Relaxed structures from a DFT study of the Σ7 (111) twist grain boundary in diamond-cubic Si

They can include metastable forms and reference structures, such as a clean host or a free molecule. Learned potentials proposed many of the starting structures, and made any amorphous part.

One form of the boundary (Si140), relaxed in r2SCAN:
140
Lattice="10.1852 0 -0.0001 5.0926 8.8207 0 -1.4571 3.7855 31.7452" pbc="T T T"
Si 5.455 6.951 1.127
Si 3.26 0.616 1.214
Si 9.825 1.876 1.229
Si 6.142 3.1 1.18
Si 2.548 4.413 1.172
Si 9.136 5.714 1.164
Si 12.014 8.208 1.168
Si 6.918 5.231 1.778
Si 13.471 6.513 1.927
Si 7.638 1.473 2.018
Si 3.959 2.724 2.006
Si 10.56 4.005 1.951
Si 9.846 7.795 2.023
Si 6.17 9.015 2.037
Si 6.921 5.22 4.075
Si 10.566 4.017 4.303
Si 3.305 6.502 4.277
Si 7.629 1.487 4.398
Si 3.928 2.733 4.374
Si 9.852 7.782 4.403
Si 6.139 9 4.422
Si 8.382 3.643 5.042
Si 4.805 4.819 5.009
Si 7.625 7.256 4.996
Si 11.35 6.096 5.134
Si 5.421 1.113 5.168
Si 1.731 2.31 5.198
Si 14.113 8.564 5.194
Si 7.383 6.404 7.144
Si 8.432 4.271 7.327
Si 5.407 5.078 7.273
Si 5.439 1.368 7.516
Si 11.62 6.141 7.501
Si 1.455 2.39 7.57
Si 13.85 8.356 7.56
Si 6.546 3.284 8.311
Si 3.665 6.135 8.304
Si 10.529 4.307 8.36
Si 11.623 8.354 8.371
Si 3.342 1.398 8.551
Si 5.406 9.414 8.593
Si 7.38 8.085 8.723
Si 6.824 3.36 10.685
Si 10.508 4.564 10.709
Si 3.926 5.923 10.667
Si 11.354 8.401 10.737
Si 3.292 2.026 10.836
Si 7.62 7.233 10.871
Si 4.807 9.673 10.856
Si 9.024 2.934 11.506
Si 2.532 4.184 11.468
Si 6.132 5.49 11.453
Si 9.849 6.723 11.468
Si 5.476 1.655 11.583
Si 3.312 7.986 11.584
Si 6.921 9.267 11.793
Si 2.534 4.201 13.845
Si 6.159 5.472 13.84
Si 9.84 6.724 13.848
Si 5.473 1.669 13.939
Si 9.059 2.94 13.878
Si 3.298 7.97 13.928
Si 6.918 9.255 14.088
Si 4.708 3.793 14.648
Si 8.355 5.066 14.625
Si 1.062 2.559 14.696
Si 12.007 6.297 14.685
Si 9.126 8.803 14.74
Si 12.749 10.056 14.703
Si 5.461 7.537 14.757
Si 1.072 2.55 17.042
Si 4.695 3.804 17.005
Si 8.36 5.069 16.988
Si 12.758 10.047 17.049
Si 1.813 6.309 17.06
Si 5.466 7.541 17.121
Si 9.113 8.813 17.097
Si 6.902 3.351 17.657
Si 10.522 4.636 17.817
Si 8.347 10.938 17.806
Si 3.98 5.882 17.897
Si 7.661 7.134 17.905
Si 11.287 8.405 17.9
Si 4.761 9.666 17.868
Si 6.899 3.339 19.952
Si 10.508 4.621 20.162
Si 4.796 9.672 20.239
Si 8.344 10.952 20.162
Si 3.971 5.883 20.277
Si 7.688 7.116 20.292
Si 11.289 8.422 20.277
Si 9.013 2.934 20.889
Si 6.201 5.374 20.874
Si 10.528 10.58 20.909
Si 2.466 4.206 21.008
Si 3.312 8.043 21.036
Si 9.894 6.683 21.078
Si 6.996 9.246 21.06
Si 6.44 4.521 23.022
Si 8.415 3.192 23.152
Si 10.479 11.208 23.195
Si 2.197 4.252 23.374
Si 10.156 6.471 23.441
Si 3.291 8.299 23.385
Si 7.274 9.322 23.434
Si -0.03 4.25 24.186
Si 2.2 6.465 24.245
Si 12.365 10.217 24.176
Si 8.381 11.239 24.229
Si 5.388 8.335 24.418
Si 8.414 7.529 24.472
Si 6.437 6.202 24.601
Si 12.089 10.296 26.548
Si -0.292 4.042 26.551
Si 2.47 6.51 26.611
Si 8.399 11.493 26.577
Si 6.196 5.35 26.749
Si 9.015 7.787 26.736
Si 5.438 8.963 26.704
Si 7.681 3.606 27.323
Si 3.968 4.824 27.343
Si 6.191 11.119 27.347
Si 3.254 8.59 27.442
Si 9.892 9.873 27.371
Si 10.515 6.104 27.468
Si 6.899 7.387 27.671
Si 7.65 3.591 29.709
Si 3.974 4.811 29.722
Si 9.861 9.882 29.739
Si 6.182 11.134 29.727
Si 0.349 6.093 29.818
Si 3.26 8.602 29.794
Si 6.902 7.375 29.967
Si 3.996 10.73 30.516
Si 10.561 11.99 30.531
Si 1.806 4.399 30.577
Si 8.365 5.656 30.618
Si 4.685 6.892 30.582
Si 11.272 8.193 30.573
Si 7.679 9.507 30.565

One form of the boundary (Si154), relaxed in r2SCAN:
154
Lattice="10.1852 0 0.0001 5.0926 8.8207 0.0002 0.7273 4.1986 34.8947" pbc="T T T"
Si 6.545 1.238 1.173
Si 2.931 2.475 1.172
Si 9.489 3.792 1.184
Si 5.795 5.022 1.17
Si 12.342 6.346 1.185
Si 8.733 7.581 1.197
Si 5.09 8.822 1.172
Si 7.297 3.344 1.903
Si 3.582 4.614 1.889
Si 6.53 7.136 1.924
Si 10.935 2.086 1.961
Si 10.173 5.901 2.007
Si 13.114 8.422 2.007
Si 4.388 0.835 2.051
Si 7.309 3.353 4.241
Si 3.563 4.611 4.219
Si 10.939 2.069 4.32
Si 6.504 7.122 4.263
Si 4.397 0.833 4.444
Si 10.173 5.903 4.383
Si 13.131 8.438 4.383
Si 5.107 3.026 4.997
Si 11.586 4.172 5.133
Si 7.942 5.47 5.052
Si 4.321 6.66 5.064
Si 7.278 9.171 5.137
Si 8.788 1.734 5.173
Si 10.99 7.977 5.205
Si 5.34 3.9 7.152
Si 7.321 5.213 7.308
Si 4.279 6.037 7.348
Si 11.314 4.144 7.5
Si 7.27 8.913 7.496
Si 9.074 1.939 7.551
Si 11.264 7.901 7.559
Si 9.074 4.153 8.325
Si 6.169 7.007 8.319
Si 1.13 1.945 8.374
Si 12.366 5.993 8.378
Si 9.371 8.872 8.523
Si 12.415 9.696 8.565
Si 5.34 2.188 8.717
Si 1.403 1.918 10.742
Si 8.788 4.359 10.703
Si 12.372 5.736 10.738
Si 5.896 6.932 10.677
Si 9.413 8.251 10.806
Si 13.037 9.437 10.821
Si 5.11 3.066 10.871
Si 4.395 5.253 11.439
Si 8.038 6.477 11.498
Si 5.083 9.01 11.496
Si 7.311 2.734 11.624
Si 10.938 4.02 11.556
Si 11.595 7.785 11.604
Si 3.569 1.48 11.651
Si 4.382 5.249 13.837
Si 10.929 4.002 13.914
Si 8.02 6.498 13.877
Si 11.621 7.768 13.941
Si 5.084 9.016 13.875
Si 7.299 2.742 13.958
Si 8.687 10.299 13.979
Si 9.481 2.302 14.7
Si 2.919 3.602 14.711
Si 6.55 4.844 14.689
Si 10.181 6.086 14.709
Si 3.637 7.335 14.668
Si 7.259 8.586 14.697
Si 10.902 9.88 14.701
Si 3.642 7.336 17.032
Si 9.46 2.305 17.058
Si 2.912 3.59 17.071
Si 6.549 4.838 17.051
Si 10.187 6.089 17.056
Si 7.269 8.602 17.057
Si 10.907 9.868 17.056
Si 5.098 3.152 17.839
Si 8.737 4.417 17.838
Si 5.819 6.931 17.839
Si 9.456 8.182 17.844
Si 13.093 9.429 17.824
Si 6.545 10.715 17.837
Si 12.364 5.684 17.863
Si 5.103 3.14 20.194
Si 8.747 4.434 20.197
Si 12.368 5.685 20.227
Si 5.825 6.934 20.185
Si 9.455 8.176 20.206
Si 13.087 9.418 20.183
Si 6.524 10.718 20.195
Si 7.318 2.72 20.915
Si 8.706 10.278 20.936
Si 10.921 4.004 21.02
Si 4.385 5.252 20.954
Si 7.986 6.522 21.018
Si 5.077 9.018 20.98
Si 11.623 7.771 21.058
Si 12.437 11.539 23.243
Si 4.411 5.235 23.291
Si 5.068 9 23.339
Si 8.695 10.286 23.27
Si 10.923 4.01 23.398
Si 7.968 6.543 23.396
Si 11.611 7.766 23.455
Si 10.896 9.954 24.024
Si 2.968 3.583 24.074
Si 6.592 4.769 24.088
Si 10.11 6.087 24.217
Si 3.633 7.284 24.157
Si 7.217 8.661 24.192
Si 14.602 11.102 24.153
Si 10.665 10.832 26.178
Si 3.59 3.324 26.329
Si 6.634 4.148 26.371
Si 3.64 7.027 26.517
Si 14.876 11.075 26.521
Si 9.836 6.013 26.575
Si 6.932 8.867 26.57
Si 4.742 5.119 27.336
Si 6.932 11.08 27.344
Si 8.735 4.107 27.398
Si 4.691 8.876 27.395
Si 11.726 6.983 27.547
Si 8.684 7.807 27.587
Si 10.666 9.12 27.743
Si 5.016 5.043 29.69
Si 7.217 11.285 29.722
Si 8.727 3.849 29.758
Si 11.685 6.36 29.831
Si 8.064 7.549 29.843
Si 4.42 8.847 29.762
Si 10.898 9.994 29.898
Si 2.875 4.582 30.512
Si 5.833 7.117 30.512
Si 11.609 12.187 30.451
Si 9.502 5.898 30.631
Si 5.066 10.951 30.575
Si 12.443 8.408 30.676
Si 8.697 9.666 30.654
Si 11.617 12.185 32.843
Si 2.892 4.598 32.887
Si 5.832 7.119 32.888
Si 5.071 10.934 32.933
Si 9.475 5.884 32.971
Si 12.423 8.406 33.006
Si 8.708 9.676 32.992
Si 10.915 4.197 33.723
Si 7.272 5.439 33.697
Si 3.663 6.674 33.71
Si 10.21 7.997 33.725
Si 6.516 9.228 33.711
Si 13.074 10.545 33.723
Si 9.46 11.781 33.722

One form of the boundary (Si154), relaxed in r2SCAN:
154
Lattice="10.1852 0 0.0001 5.0926 8.8207 -0.0001 0.3783 1.864 34.9337" pbc="T T T"
Si 1.833 2.327 0.201
Si 7.622 7.37 0.316
Si 5.472 1.02 0.444
Si 8.365 3.58 0.426
Si 11.212 6.097 0.388
Si 4.753 4.813 0.473
Si 14.218 8.605 0.49
Si 1.836 2.336 2.501
Si 11.215 6.091 2.732
Si 7.624 7.387 2.679
Si 5.48 0.985 2.808
Si 8.354 3.596 2.817
Si 4.731 4.805 2.844
Si 14.247 8.589 2.869
Si 3.234 0.699 3.439
Si 9.913 1.93 3.435
Si 2.469 4.395 3.46
Si 6.16 3.083 3.596
Si 9.036 5.741 3.57
Si 5.545 6.886 3.632
Si 12.044 8.111 3.605
Si 10.763 2.149 5.584
Si 2.707 1.088 5.704
Si 12.087 4.128 5.751
Si 5.924 2.972 5.944
Si 8.882 5.951 5.936
Si 5.871 6.75 6.002
Si 12.116 7.826 5.967
Si 3.7 2.978 6.716
Si 6.996 4.815 6.812
Si 11.014 5.926 6.797
Si 7.774 7.884 6.763
Si 6.927 1.123 6.955
Si 14.243 7.726 6.991
Si 9.3 1.278 7.15
Si 3.501 3.175 9.083
Si 7.811 8.214 9.132
Si 6.404 0.78 9.232
Si 7.103 4.56 9.174
Si 10.798 5.791 9.157
Si 4.148 7.064 9.244
Si 9.943 1.924 9.298
Si 4.181 1.097 9.922
Si 11.485 3.636 9.858
Si 4.893 4.918 9.915
Si 8.595 6.179 9.983
Si 12.185 7.484 10.041
Si 7.798 2.462 10.083
Si 5.666 8.671 10.057
Si 4.184 1.125 12.319
Si 11.474 3.651 12.276
Si 4.901 4.92 12.314
Si 7.815 2.433 12.429
Si 8.573 6.178 12.358
Si 12.185 7.46 12.399
Si 5.665 8.685 12.41
Si 10.023 1.987 13.14
Si 3.457 3.231 13.107
Si 10.751 5.741 13.135
Si 6.354 0.736 13.167
Si 7.081 4.533 13.158
Si 4.188 7.01 13.155
Si 7.85 8.273 13.168
Si 10.02 1.982 15.496
Si 3.456 3.24 15.478
Si 7.09 4.519 15.508
Si 10.743 5.747 15.493
Si 4.191 7.015 15.508
Si 7.843 8.28 15.521
Si 11.455 9.549 15.516
Si 2.013 1.562 16.295
Si 5.634 2.834 16.282
Si 9.279 4.077 16.276
Si 12.921 5.337 16.287
Si 6.373 6.612 16.304
Si 10.023 7.848 16.296
Si 13.647 9.123 16.277
Si 5.633 2.836 18.638
Si 9.283 4.072 18.629
Si 2.735 5.347 18.646
Si 13.644 9.122 18.639
Si 2.01 1.561 18.657
Si 6.377 6.607 18.657
Si 10.022 7.85 18.652
Si 4.202 1.135 19.418
Si 7.814 2.404 19.413
Si 11.466 3.669 19.426
Si 4.913 4.937 19.441
Si 8.566 6.165 19.425
Si 5.636 8.702 19.437
Si 12.2 7.444 19.456
Si 7.806 2.411 21.766
Si 11.469 3.674 21.779
Si 4.905 4.943 21.799
Si 8.575 6.151 21.776
Si 12.2 7.453 21.827
Si 5.633 8.697 21.794
Si 9.302 9.948 21.767
Si 9.991 1.999 22.524
Si 3.472 3.224 22.535
Si 7.842 8.251 22.505
Si 7.083 4.506 22.575
Si 10.756 5.764 22.62
Si 11.472 9.559 22.615
Si 4.182 7.033 22.658
Si 9.991 2.013 24.877
Si 3.471 3.2 24.892
Si 7.859 8.222 24.85
Si 7.062 4.505 24.951
Si 10.763 5.766 25.018
Si 11.476 9.587 25.012
Si 4.172 7.048 25.075
Si 5.713 8.76 25.636
Si 11.508 3.62 25.69
Si 9.252 9.904 25.701
Si 7.845 2.47 25.801
Si 4.858 4.893 25.777
Si 8.554 6.124 25.76
Si 12.155 7.509 25.851
Si 6.356 9.406 27.784
Si 1.413 2.958 27.943
Si 8.729 9.561 27.979
Si 4.642 4.758 28.136
Si 8.661 5.869 28.122
Si 7.882 2.8 28.171
Si 11.957 7.706 28.217
Si 9.786 3.934 28.932
Si 3.54 2.858 28.966
Si 6.775 4.733 28.998
Si 9.732 7.712 28.99
Si 3.569 6.556 29.183
Si 12.949 9.596 29.23
Si 4.893 8.536 29.35
Si 3.612 2.573 31.329
Si 10.111 3.798 31.302
Si 9.496 7.601 31.337
Si 6.62 4.943 31.364
Si 3.003 6.289 31.474
Si 5.744 8.754 31.498
Si 12.422 9.985 31.495
Si 1.41 2.095 32.065
Si 10.925 5.879 32.089
Si 7.302 7.088 32.117
Si 10.177 9.699 32.126
Si 4.441 4.593 32.202
Si 8.033 3.297 32.255
Si 13.821 8.348 32.433
Si 1.438 2.079 34.444
Si 4.445 4.587 34.546
Si 10.904 5.871 34.461
Si 7.292 7.104 34.508
Si 10.184 9.664 34.49
Si 8.034 3.314 34.617
Si 13.823 8.357 34.733
